Relaxed structures from a DFT study of Be in place of Al at the 180° domain wall on (10-10) in wurtzite AlN

They can include metastable forms and reference structures, such as a clean host or a free molecule. Learned potentials proposed many of the starting structures, and made any amorphous part.

The defect with the wall at one place (Al107BeN108, charge -1), relaxed in r2SCAN+rVV10:
216
Lattice="9.9454 0 0 0 9.3111 0 -0.0006 1.5534 24.2525" pbc="T T T"
N 2.715 2.242 0.938
Al 4.635 2.242 0.937
N 7.688 2.242 0.936
Al 9.608 2.242 0.935
N 2.715 5.346 0.936
Al 4.635 5.346 0.936
N 7.689 5.346 0.933
Al 9.609 5.346 0.932
N 2.715 8.449 0.938
Al 4.635 8.449 0.937
N 7.688 8.449 0.936
Al 9.609 8.449 0.935
N 0.245 0.69 1.812
Al 2.133 0.69 1.796
N 5.218 0.69 1.812
Al 7.106 0.69 1.795
N 0.245 3.795 1.811
Al 2.133 3.794 1.796
N 5.218 3.794 1.812
Al 7.107 3.794 1.794
N 0.245 6.897 1.811
Al 2.133 6.897 1.796
N 5.218 6.897 1.812
Al 7.107 6.897 1.794
N 2.723 0.69 3.6
Al 4.62 0.69 3.606
N 7.696 0.69 3.6
Al 9.593 0.69 3.605
N 2.723 3.794 3.6
Al 4.62 3.794 3.606
N 7.696 3.794 3.599
Al 9.593 3.794 3.605
N 2.723 6.897 3.6
Al 4.62 6.897 3.606
N 7.696 6.897 3.599
Al 9.593 6.897 3.605
N 0.237 2.242 4.498
Al 2.134 2.242 4.489
N 5.21 2.242 4.498
Al 7.107 2.242 4.489
N 0.237 5.346 4.498
Al 2.134 5.346 4.49
N 5.21 5.346 4.498
Al 7.107 5.346 4.489
N 0.237 8.449 4.498
Al 2.134 8.449 4.49
N 5.21 8.449 4.498
Al 7.107 8.449 4.489
N 2.731 2.242 6.286
Al 4.619 2.242 6.3
N 7.703 2.242 6.285
Al 9.592 2.242 6.3
N 2.731 5.346 6.286
Al 4.619 5.346 6.3
N 7.704 5.346 6.286
Al 9.592 5.346 6.301
N 2.731 8.449 6.286
Al 4.619 8.45 6.3
N 7.704 8.45 6.286
Al 9.592 8.45 6.3
N 0.228 0.691 7.163
Al 2.148 0.691 7.159
N 5.201 0.69 7.161
Al 7.122 0.691 7.159
N 0.228 3.794 7.163
Al 2.148 3.794 7.159
N 5.201 3.794 7.161
Al 7.122 3.794 7.159
N 0.228 6.898 7.164
Al 2.148 6.898 7.159
N 5.202 6.898 7.162
Al 7.122 6.898 7.159
Al 0.328 0.691 9.048
N 2.248 0.691 9.033
Al 5.301 0.691 9.046
N 7.221 0.691 9.034
Al 0.328 3.794 9.048
N 2.249 3.794 9.033
Al 5.301 3.794 9.046
N 7.221 3.794 9.034
Al 0.328 6.898 9.05
N 2.248 6.898 9.034
Al 5.301 6.898 9.046
N 7.222 6.898 9.035
Al 2.828 2.243 9.907
N 4.717 2.242 9.908
Al 7.802 2.243 9.908
N 9.69 2.243 9.912
Al 2.828 5.346 9.906
N 4.717 5.346 9.909
Al 7.802 5.345 9.908
N 9.69 5.345 9.912
Al 2.828 8.45 9.906
N 4.717 8.45 9.909
Al 7.802 8.451 9.908
N 9.69 8.451 9.912
Al 0.339 2.243 11.722
N 2.236 2.243 11.697
Al 5.313 2.243 11.713
N 7.208 2.243 11.698
Al 0.34 5.342 11.72
N 2.236 5.346 11.696
Al 5.314 5.345 11.713
N 7.209 5.345 11.699
Al 0.34 8.455 11.72
N 2.236 8.451 11.696
Al 5.314 8.452 11.713
N 7.209 8.452 11.699
Al 2.818 3.793 12.606
N 4.72 3.794 12.594
Al 7.797 3.792 12.609
N 9.694 3.793 12.605
Al 2.82 6.898 12.599
N 4.72 6.898 12.592
Al 7.796 6.898 12.602
N 9.694 6.898 12.593
Al 2.818 10.003 12.606
N 4.72 10.002 12.594
Al 7.797 10.005 12.609
N 9.694 10.004 12.605
Al 0.33 3.771 14.431
N 2.23 3.798 14.383
Al 5.305 3.786 14.399
N 7.204 3.789 14.391
Al 0.334 6.899 14.398
N 2.234 6.898 14.383
Al 5.307 6.898 14.395
N 7.203 6.898 14.385
Al 0.33 10.026 14.431
N 2.23 9.998 14.383
Al 5.305 10.011 14.399
N 7.204 10.008 14.391
Al 2.778 2.243 15.312
N 4.695 2.243 15.28
Al 7.835 2.243 15.312
N 9.711 2.243 15.334
Al 2.816 5.343 15.286
N 4.717 5.346 15.28
Al 7.794 5.343 15.286
N 9.687 5.35 15.277
N 9.687 8.447 15.277
Al 2.816 8.453 15.286
N 4.717 8.451 15.28
Al 7.794 8.454 15.286
Be 0.361 2.243 17.072
N 2.181 2.243 17.072
Al 5.288 2.243 17.073
N 7.175 2.243 17.072
Al 0.327 5.311 17.075
N 2.229 5.35 17.069
Al 5.304 5.338 17.077
N 7.203 5.341 17.074
N 2.229 8.447 17.069
Al 0.327 8.486 17.075
Al 5.304 8.459 17.078
N 7.203 8.456 17.074
Al 2.778 3.771 17.948
Al 7.836 3.772 17.947
N 9.712 3.75 17.937
Al 2.778 10.026 17.948
Al 7.836 10.025 17.948
N 9.712 10.047 17.937
N 4.695 3.795 17.966
Al 2.814 6.899 17.958
N 4.717 6.898 17.966
Al 7.799 6.899 17.957
N 9.693 6.898 17.957
N 4.695 10.002 17.966
Al 0.328 3.776 19.713
Al 5.304 3.793 19.743
N 7.204 3.793 19.75
Al 0.331 6.899 19.743
Al 0.328 10.021 19.713
Al 5.304 10.004 19.743
N 7.204 10.004 19.75
N 2.23 3.794 19.763
N 2.232 6.899 19.758
Al 5.306 6.899 19.752
N 7.205 6.899 19.757
N 2.23 10.003 19.763
Al 2.822 2.243 20.637
Al 7.799 2.243 20.634
Al 2.822 5.343 20.635
Al 7.802 5.341 20.631
N 9.695 5.341 20.644
Al 2.821 8.454 20.635
Al 7.802 8.456 20.631
N 9.695 8.457 20.644
N 4.72 2.243 20.654
N 9.69 2.243 20.657
N 4.72 5.346 20.653
N 4.72 8.451 20.653
Al 0.34 2.243 22.437
N 2.229 2.243 22.445
Al 5.313 2.243 22.442
N 7.2 2.243 22.442
Al 0.34 5.344 22.433
N 2.229 5.347 22.442
Al 5.314 5.346 22.442
N 7.202 5.346 22.439
Al 0.34 8.454 22.433
N 2.229 8.45 22.442
Al 5.314 8.451 22.442
N 7.202 8.451 22.439
Al 2.812 3.795 23.303
N 4.733 3.795 23.317
Al 7.787 3.795 23.301
N 9.707 3.795 23.316
Al 2.812 6.899 23.302
N 4.734 6.899 23.316
Al 7.788 6.899 23.298
N 9.707 6.899 23.311
Al 2.812 10.002 23.303
N 4.733 10.002 23.317
Al 7.787 10.003 23.3
N 9.706 10.002 23.316

The defect with the wall at one place (Al107BeN108, charge -1), relaxed in r2SCAN+rVV10:
216
Lattice="9.9454 0 0 0 9.3111 0 -0.0006 1.5534 24.2525" pbc="T T T"
N 2.718 2.241 0.943
N 7.691 2.241 0.942
N 2.719 5.345 0.942
N 7.691 5.345 0.941
N 2.719 8.448 0.942
N 7.691 8.448 0.941
Al 4.638 2.241 0.955
Al 9.612 2.241 0.958
Al 4.639 5.345 0.954
Al 9.612 5.346 0.956
Al 4.639 8.448 0.954
Al 9.612 8.448 0.956
N 0.249 0.688 1.82
Al 2.138 0.689 1.816
N 5.223 0.689 1.817
Al 7.112 0.689 1.814
N 0.249 3.794 1.82
Al 2.138 3.794 1.816
N 5.223 3.793 1.817
Al 7.112 3.794 1.814
N 0.249 6.897 1.82
Al 2.138 6.897 1.816
N 5.223 6.897 1.816
Al 7.112 6.897 1.815
N 2.731 0.688 3.607
Al 4.626 0.688 3.621
N 7.704 0.689 3.604
Al 9.6 0.685 3.628
N 2.731 3.795 3.607
Al 4.626 3.795 3.621
N 7.704 3.794 3.604
Al 9.6 3.798 3.628
N 2.732 6.897 3.606
Al 4.627 6.897 3.621
N 7.704 6.897 3.604
Al 9.601 6.897 3.63
N 0.247 2.241 4.501
Al 2.144 2.241 4.51
N 5.22 2.241 4.5
Al 7.12 2.241 4.507
N 0.246 5.347 4.512
Al 2.143 5.348 4.517
N 5.22 5.345 4.501
Al 7.122 5.346 4.513
N 0.246 8.447 4.512
Al 2.143 8.446 4.517
N 5.22 8.448 4.501
Al 7.122 8.447 4.513
N 2.738 2.241 6.293
Al 4.634 2.241 6.303
N 7.706 2.241 6.291
Al 9.606 2.241 6.306
N 7.71 5.341 6.291
N 2.737 5.351 6.299
Al 4.636 5.354 6.307
Al 9.611 5.369 6.338
N 2.737 8.443 6.299
Al 4.636 8.44 6.307
Al 9.611 8.425 6.338
N 7.71 8.452 6.291
N 0.254 0.693 7.184
Al 2.147 0.686 7.194
N 5.224 0.689 7.188
Al 7.125 0.686 7.194
N 0.254 3.79 7.184
Al 2.147 3.797 7.194
N 5.224 3.794 7.188
Al 7.125 3.796 7.194
N 0.23 6.897 7.242
Al 2.107 6.897 7.22
N 5.246 6.897 7.188
Al 7.162 6.897 7.22
N 2.738 0.684 8.983
Al 4.637 0.681 8.986
N 7.712 0.693 8.977
Al 9.614 0.654 8.983
N 2.738 3.799 8.983
Al 4.637 3.802 8.986
N 7.712 3.79 8.977
Al 9.614 3.829 8.983
N 2.766 6.897 8.98
Al 4.653 6.897 8.981
N 7.76 6.897 8.98
Be 9.581 6.897 8.98
N 0.229 5.39 9.846
N 0.229 8.405 9.845
N 0.248 2.241 9.865
Al 2.142 2.242 9.866
N 5.224 2.241 9.874
Al 7.126 2.241 9.866
N 5.246 5.345 9.875
Al 2.105 5.368 9.856
Al 7.163 5.369 9.857
Al 2.105 8.426 9.856
N 5.246 8.449 9.875
Al 7.163 8.425 9.857
Al 9.612 5.364 11.622
Al 9.612 8.43 11.622
N 2.736 2.242 11.665
Al 4.634 2.242 11.661
N 7.708 2.241 11.667
Al 9.609 2.242 11.652
N 2.736 5.348 11.659
Al 4.637 5.347 11.652
N 7.71 5.346 11.672
N 2.736 8.447 11.658
Al 4.636 8.448 11.652
N 7.71 8.448 11.671
Al 2.138 3.799 12.539
Al 7.119 3.797 12.544
Al 2.141 6.897 12.542
Al 7.118 6.897 12.545
Al 2.138 9.996 12.539
Al 7.119 9.997 12.544
N 0.245 3.8 12.553
N 5.22 3.794 12.562
N 0.25 6.897 12.565
N 5.22 6.897 12.563
N 0.245 9.995 12.552
N 5.22 10 12.562
N 2.737 3.795 14.347
Al 9.599 3.797 14.342
Al 9.599 6.897 14.346
N 2.737 10 14.347
Al 9.6 9.998 14.342
Al 4.625 3.794 14.35
N 7.71 3.793 14.351
N 2.739 6.897 14.351
Al 4.627 6.897 14.35
N 7.71 6.897 14.354
Al 4.625 10 14.35
N 7.71 10.001 14.351
N 0.232 2.242 15.22
Al 2.151 2.242 15.206
N 5.205 2.242 15.225
Al 7.127 2.242 15.21
N 0.233 5.345 15.225
Al 2.152 5.346 15.209
N 5.206 5.345 15.226
Al 7.127 5.345 15.211
N 0.232 8.449 15.225
Al 2.152 8.449 15.209
N 5.206 8.45 15.226
Al 7.127 8.45 15.211
Al 0.33 2.242 17.093
N 2.251 2.242 17.094
Al 5.304 2.242 17.097
N 7.224 2.242 17.098
Al 0.331 5.346 17.096
N 2.251 5.346 17.097
Al 5.304 5.346 17.098
N 7.224 5.346 17.099
Al 0.331 8.45 17.096
N 2.251 8.45 17.097
Al 5.304 8.45 17.098
N 7.224 8.45 17.099
Al 2.833 3.794 17.955
N 4.721 3.794 17.973
Al 7.806 3.794 17.957
N 9.695 3.793 17.972
Al 2.833 6.898 17.956
N 4.722 6.898 17.973
Al 7.806 6.898 17.957
N 9.695 6.898 17.973
Al 2.833 10.002 17.955
N 4.721 10.002 17.973
Al 7.806 10.002 17.957
N 9.695 10.002 17.972
Al 0.346 3.794 19.766
N 2.243 3.794 19.76
Al 5.319 3.794 19.766
N 7.216 3.794 19.761
Al 0.346 6.898 19.766
N 2.243 6.898 19.761
Al 5.319 6.898 19.767
N 7.216 6.898 19.761
Al 0.346 10.002 19.766
N 2.243 10.002 19.76
Al 5.319 10.002 19.766
N 7.216 10.002 19.761
Al 2.832 5.346 20.65
Al 2.832 8.45 20.65
Al 2.832 2.243 20.65
N 4.729 2.243 20.659
Al 7.805 2.243 20.651
N 9.702 2.242 20.659
N 4.729 5.346 20.659
Al 7.805 5.346 20.65
N 9.702 5.346 20.659
N 4.729 8.45 20.659
Al 7.805 8.45 20.65
N 9.702 8.45 20.659
N 2.235 2.243 22.446
N 7.208 2.243 22.447
N 2.235 5.346 22.446
N 7.208 5.346 22.447
N 2.236 8.45 22.446
N 7.208 8.45 22.446
Al 0.347 2.243 22.461
Al 5.32 2.243 22.461
Al 0.347 5.346 22.461
Al 5.32 5.346 22.46
Al 0.347 8.45 22.461
Al 5.32 8.45 22.46
Al 2.817 3.795 23.32
N 4.737 3.795 23.323
Al 7.791 3.795 23.32
N 9.711 3.794 23.324
Al 2.817 6.898 23.319
N 4.738 6.898 23.322
Al 7.791 6.898 23.319
N 9.711 6.898 23.323
Al 2.817 10.002 23.319
N 4.738 10.002 23.322
Al 7.791 10.002 23.319
N 9.711 10.002 23.323

The defect with the wall at one place (Al107BeN108, charge -1), relaxed in r2SCAN+rVV10:
216
Lattice="9.9454 0 0 0 9.3111 0 -0.0006 1.5534 24.2525" pbc="T T T"
N 2.71 2.242 0.938
Al 4.631 2.242 0.947
N 7.683 2.242 0.938
Al 9.604 2.242 0.947
N 2.71 5.346 0.938
Al 4.631 5.346 0.947
N 7.683 5.346 0.938
Al 9.604 5.346 0.947
N 2.71 8.45 0.937
Al 4.631 8.45 0.947
N 7.683 8.45 0.937
Al 9.604 8.45 0.947
N 0.24 0.69 1.815
Al 2.129 0.69 1.806
N 5.213 0.69 1.814
Al 7.102 0.69 1.806
N 0.24 3.794 1.815
Al 2.129 3.794 1.806
N 5.213 3.794 1.814
Al 7.102 3.794 1.806
N 0.24 6.898 1.815
Al 2.129 6.898 1.806
N 5.213 6.898 1.814
Al 7.102 6.898 1.806
N 2.719 0.69 3.601
Al 4.616 0.69 3.615
N 7.692 0.69 3.602
Al 9.589 0.69 3.618
N 2.719 3.794 3.602
Al 4.616 3.794 3.616
N 7.692 3.794 3.603
Al 9.589 3.794 3.619
N 2.719 6.898 3.601
Al 4.616 6.898 3.615
N 7.692 6.898 3.601
Al 9.589 6.899 3.617
N 0.233 2.241 4.501
Al 2.13 2.242 4.499
N 5.206 2.242 4.499
Al 7.104 2.242 4.5
N 0.233 5.347 4.501
Al 2.13 5.347 4.499
N 5.206 5.346 4.499
Al 7.104 5.347 4.5
N 0.233 8.45 4.502
Al 2.129 8.45 4.501
N 5.205 8.45 4.499
Al 7.103 8.45 4.5
N 2.727 2.241 6.286
Al 4.615 2.24 6.308
N 7.701 2.241 6.288
Al 9.59 2.239 6.314
N 2.727 5.348 6.286
Al 4.615 5.348 6.308
N 7.701 5.347 6.288
Al 9.59 5.35 6.314
N 2.726 8.45 6.288
Al 4.614 8.45 6.31
N 7.7 8.45 6.287
Al 9.59 8.45 6.316
N 0.223 0.689 7.172
Al 2.138 0.69 7.17
N 5.2 0.69 7.162
Al 7.121 0.688 7.171
N 0.227 3.794 7.16
Al 2.145 3.794 7.162
N 5.198 3.794 7.16
Al 7.119 3.795 7.164
N 0.223 6.899 7.172
Al 2.138 6.898 7.17
N 5.2 6.899 7.162
Al 7.121 6.9 7.171
N 2.248 0.694 9.033
N 7.215 0.685 9.039
N 2.249 3.795 9.031
Al 5.297 3.795 9.048
N 7.215 3.795 9.034
N 2.248 6.895 9.033
N 7.215 6.905 9.039
Al 0.326 0.667 9.083
Al 5.294 0.682 9.052
Al 0.327 3.795 9.05
Al 0.326 6.923 9.083
Al 5.295 6.907 9.052
Al 2.824 2.24 9.903
N 4.714 2.242 9.907
Al 7.801 2.238 9.902
N 9.685 2.245 9.901
Al 2.824 5.349 9.903
N 4.714 5.347 9.907
N 9.685 5.344 9.901
Al 7.801 5.351 9.902
Al 2.787 8.45 9.932
N 4.692 8.45 9.908
Al 7.839 8.45 9.927
N 9.706 8.45 9.958
Al 0.333 2.208 11.703
N 2.232 2.247 11.693
Al 5.31 2.235 11.706
N 7.207 2.237 11.697
N 2.232 5.343 11.692
Al 0.333 5.382 11.703
Al 5.31 5.355 11.706
N 7.207 5.353 11.697
Be 0.367 8.45 11.705
N 2.183 8.45 11.696
Al 5.294 8.45 11.702
N 7.178 8.45 11.695
Al 2.815 3.795 12.581
N 4.719 3.795 12.589
Al 7.799 3.795 12.58
N 9.695 3.795 12.58
Al 2.778 6.922 12.572
N 4.697 6.898 12.59
Al 7.836 6.922 12.57
N 9.715 6.943 12.561
Al 2.778 9.978 12.572
N 4.697 10.003 12.59
Al 7.836 9.979 12.57
N 9.714 9.957 12.561
Al 0.331 6.918 14.337
Al 0.331 9.983 14.336
Al 0.333 3.795 14.366
N 2.233 3.795 14.382
Al 5.309 3.795 14.375
N 7.206 3.795 14.381
N 2.231 6.899 14.387
Al 5.306 6.9 14.366
N 7.205 6.901 14.374
N 2.231 10.002 14.387
Al 5.306 10.001 14.366
N 7.205 10 14.374
Al 2.819 2.239 15.264
N 4.72 2.243 15.277
Al 7.799 2.238 15.26
N 9.695 2.237 15.268
N 4.72 5.347 15.277
Al 2.819 5.351 15.264
Al 7.799 5.352 15.26
N 9.695 5.353 15.268
Al 2.819 8.45 15.266
N 4.72 8.45 15.278
Al 7.796 8.451 15.263
N 9.689 8.45 15.281
Al 0.336 2.24 17.051
N 2.235 2.243 17.07
Al 5.31 2.243 17.059
N 7.208 2.243 17.066
N 2.235 5.347 17.07
Al 5.31 5.348 17.059
N 7.208 5.348 17.066
Al 0.336 5.35 17.051
Al 0.336 8.451 17.055
N 2.236 8.451 17.072
Al 5.309 8.451 17.059
N 7.206 8.451 17.069
Al 2.823 3.795 17.955
N 4.723 3.795 17.965
Al 7.798 3.795 17.952
N 9.696 3.795 17.96
Al 2.823 6.899 17.956
N 4.722 6.899 17.966
Al 7.798 6.899 17.954
N 9.695 6.899 17.966
Al 2.823 10.003 17.956
N 4.722 10.003 17.966
Al 7.797 10.002 17.955
N 9.695 10.003 17.966
Al 0.337 3.795 19.749
N 2.236 3.795 19.757
Al 5.31 3.795 19.752
N 7.21 3.795 19.755
Al 0.337 6.899 19.752
N 2.236 6.899 19.758
Al 5.309 6.899 19.753
N 7.209 6.899 19.757
Al 0.337 10.003 19.752
N 2.236 10.003 19.758
Al 5.309 10.003 19.753
N 7.209 10.003 19.757
Al 2.827 2.244 20.644
Al 7.8 2.244 20.643
Al 2.827 5.347 20.644
Al 7.8 5.347 20.643
Al 2.827 8.451 20.644
Al 7.8 8.451 20.643
N 4.723 2.244 20.655
N 9.696 2.244 20.654
N 4.723 5.347 20.655
N 9.696 5.346 20.654
N 4.723 8.451 20.655
N 9.696 8.451 20.655
N 2.229 2.244 22.443
N 7.202 2.244 22.442
N 2.229 5.347 22.443
N 7.202 5.347 22.442
N 2.229 8.451 22.443
N 7.202 8.451 22.442
Al 0.34 2.244 22.451
Al 5.313 2.244 22.451
Al 0.34 5.347 22.451
Al 5.313 5.347 22.451
Al 0.34 8.451 22.451
Al 5.313 8.451 22.452
Al 2.811 3.795 23.311
N 4.731 3.795 23.319
Al 7.784 3.796 23.311
N 9.704 3.796 23.319
Al 2.811 6.899 23.311
N 4.731 6.899 23.319
Al 7.784 6.899 23.311
N 9.704 6.899 23.319
Al 2.811 10.003 23.311
N 4.731 10.003 23.319
Al 7.784 10.003 23.311
N 9.704 10.003 23.319

The defect with the wall at one place (Al107BeN108, charge -1), relaxed in r2SCAN+rVV10:
216
Lattice="9.9454 0 0 0 9.3111 0 -0.0006 1.5534 24.2525" pbc="T T T"
N 2.708 2.242 0.938
Al 4.629 2.242 0.947
N 7.681 2.242 0.937
Al 9.602 2.242 0.947
N 2.708 5.346 0.938
Al 4.629 5.346 0.947
N 7.681 5.346 0.937
Al 9.601 5.346 0.947
N 2.708 8.45 0.937
Al 4.629 8.45 0.947
N 7.681 8.45 0.936
Al 9.602 8.45 0.947
N 0.237 0.69 1.815
Al 2.126 0.69 1.806
N 5.21 0.69 1.814
Al 7.099 0.69 1.806
N 0.237 3.794 1.816
Al 2.126 3.794 1.807
N 5.21 3.794 1.815
Al 7.099 3.794 1.806
N 0.237 6.898 1.815
Al 2.126 6.898 1.806
N 5.21 6.898 1.814
Al 7.099 6.898 1.805
N 2.714 0.69 3.602
Al 4.61 0.69 3.614
N 7.687 0.69 3.601
Al 9.583 0.69 3.616
N 2.714 3.794 3.604
Al 4.61 3.794 3.615
N 7.687 3.794 3.602
Al 9.584 3.794 3.618
N 2.714 6.898 3.602
Al 4.61 6.898 3.614
N 7.687 6.898 3.601
Al 9.583 6.898 3.616
N 0.227 2.241 4.502
Al 2.126 2.241 4.506
N 5.201 2.242 4.499
Al 7.1 2.242 4.503
N 0.227 5.347 4.502
Al 2.126 5.347 4.506
N 5.2 5.346 4.499
Al 7.1 5.346 4.503
N 0.227 8.449 4.502
Al 2.126 8.45 4.506
N 5.201 8.449 4.499
Al 7.1 8.45 4.504
N 2.713 2.239 6.293
Al 4.612 2.24 6.303
N 7.686 2.241 6.29
Al 9.587 2.238 6.309
N 2.713 5.349 6.293
Al 4.612 5.348 6.303
N 7.686 5.347 6.29
Al 9.586 5.351 6.309
N 2.714 8.45 6.292
Al 4.612 8.45 6.304
N 7.685 8.45 6.29
Al 9.586 8.45 6.31
N 0.225 0.688 7.196
Al 2.119 0.686 7.202
N 5.199 0.691 7.188
Al 7.097 0.69 7.194
N 0.228 3.794 7.185
Al 2.123 3.794 7.19
N 5.201 3.794 7.185
Al 7.097 3.794 7.188
N 0.225 6.9 7.196
Al 2.119 6.902 7.202
N 5.199 6.898 7.188
Al 7.097 6.899 7.194
N 2.715 0.682 8.985
Al 4.601 0.684 8.999
N 7.695 0.692 8.975
Al 9.59 0.667 9.029
N 2.726 3.794 8.973
Al 4.612 3.794 8.995
N 7.695 3.794 8.973
Al 9.585 3.794 8.996
N 2.715 6.906 8.985
Al 4.6 6.905 8.999
N 7.695 6.897 8.975
Al 9.59 6.921 9.029
N 0.222 2.246 9.844
Al 2.137 2.24 9.849
N 5.195 2.241 9.848
Al 7.117 2.24 9.848
N 0.222 5.343 9.844
Al 2.137 5.348 9.849
N 5.195 5.348 9.848
Al 7.117 5.349 9.848
N 5.2 8.45 9.842
N 0.199 8.45 9.907
Al 2.078 8.45 9.898
Al 7.125 8.45 9.86
Al 0.322 2.206 11.728
N 2.248 2.246 11.718
Al 5.299 2.235 11.732
N 7.221 2.235 11.722
N 2.248 5.343 11.718
Al 0.323 5.383 11.728
Al 5.299 5.354 11.732
N 7.221 5.354 11.722
Be 0.377 8.45 11.735
N 2.224 8.45 11.736
Al 5.276 8.45 11.727
N 7.179 8.45 11.726
Al 2.825 3.795 12.575
N 4.718 3.795 12.593
Al 7.809 3.795 12.573
N 9.694 3.794 12.581
Al 2.796 6.915 12.572
N 4.697 6.895 12.595
Al 7.85 6.926 12.558
N 9.72 6.952 12.559
N 9.72 9.948 12.558
Al 2.796 9.985 12.572
N 4.697 10.005 12.595
Al 7.85 9.975 12.558
Al 0.341 6.919 14.338
Al 0.34 9.981 14.338
Al 0.342 3.795 14.37
N 2.241 3.795 14.382
Al 5.318 3.795 14.38
N 7.212 3.795 14.379
N 2.239 6.898 14.39
Al 5.319 6.9 14.371
N 7.215 6.901 14.371
N 2.239 10.002 14.39
Al 5.319 10.001 14.371
N 7.215 10 14.371
Al 2.824 2.24 15.265
N 4.727 2.242 15.277
Al 7.805 2.237 15.257
N 9.702 2.236 15.265
N 4.727 5.347 15.277
Al 2.824 5.35 15.265
Al 7.805 5.352 15.257
N 9.702 5.353 15.265
Al 2.825 8.45 15.265
N 4.727 8.45 15.277
Al 7.803 8.45 15.26
N 9.697 8.45 15.28
Al 0.342 2.24 17.05
N 2.241 2.244 17.07
Al 5.317 2.243 17.06
N 7.215 2.242 17.065
N 2.241 5.346 17.071
Al 5.317 5.347 17.06
N 7.215 5.348 17.065
Al 0.342 5.35 17.05
Al 0.343 8.451 17.055
N 2.242 8.45 17.073
Al 5.316 8.45 17.06
N 7.212 8.45 17.068
Al 2.828 3.795 17.956
N 4.728 3.795 17.965
Al 7.803 3.795 17.951
N 9.701 3.795 17.959
Al 2.828 6.899 17.956
N 4.727 6.898 17.966
Al 7.803 6.899 17.953
N 9.7 6.898 17.965
Al 2.829 10.003 17.956
N 4.727 10.003 17.966
Al 7.803 10.002 17.953
N 9.7 10.002 17.965
Al 0.34 3.795 19.748
N 2.24 3.795 19.757
Al 5.314 3.795 19.753
N 7.213 3.795 19.754
Al 0.34 6.899 19.752
N 2.24 6.899 19.758
Al 5.313 6.899 19.753
N 7.213 6.899 19.756
Al 0.34 10.003 19.752
N 2.24 10.003 19.758
Al 5.313 10.003 19.753
N 7.213 10.003 19.756
Al 2.83 2.244 20.644
Al 7.803 2.244 20.642
Al 2.83 5.347 20.644
Al 7.803 5.347 20.642
Al 2.83 8.451 20.644
Al 7.803 8.451 20.642
N 4.726 2.244 20.655
N 9.699 2.244 20.654
N 4.726 5.347 20.655
N 9.699 5.346 20.654
N 4.726 8.451 20.655
N 9.699 8.451 20.654
N 2.23 2.244 22.442
N 7.203 2.244 22.441
N 2.23 5.347 22.442
N 7.203 5.347 22.441
N 2.23 8.451 22.443
N 7.202 8.451 22.441
Al 0.341 2.244 22.451
Al 5.314 2.244 22.452
Al 0.341 5.347 22.451
Al 5.314 5.347 22.452
Al 0.341 8.451 22.451
Al 5.314 8.451 22.452
Al 2.811 3.795 23.312
N 4.731 3.795 23.32
Al 7.784 3.795 23.311
N 9.704 3.795 23.32
Al 2.811 6.899 23.312
N 4.731 6.899 23.32
Al 7.784 6.899 23.31
N 9.704 6.899 23.319
Al 2.811 10.003 23.311
N 4.732 10.003 23.319
Al 7.784 10.003 23.31
N 9.704 10.003 23.319
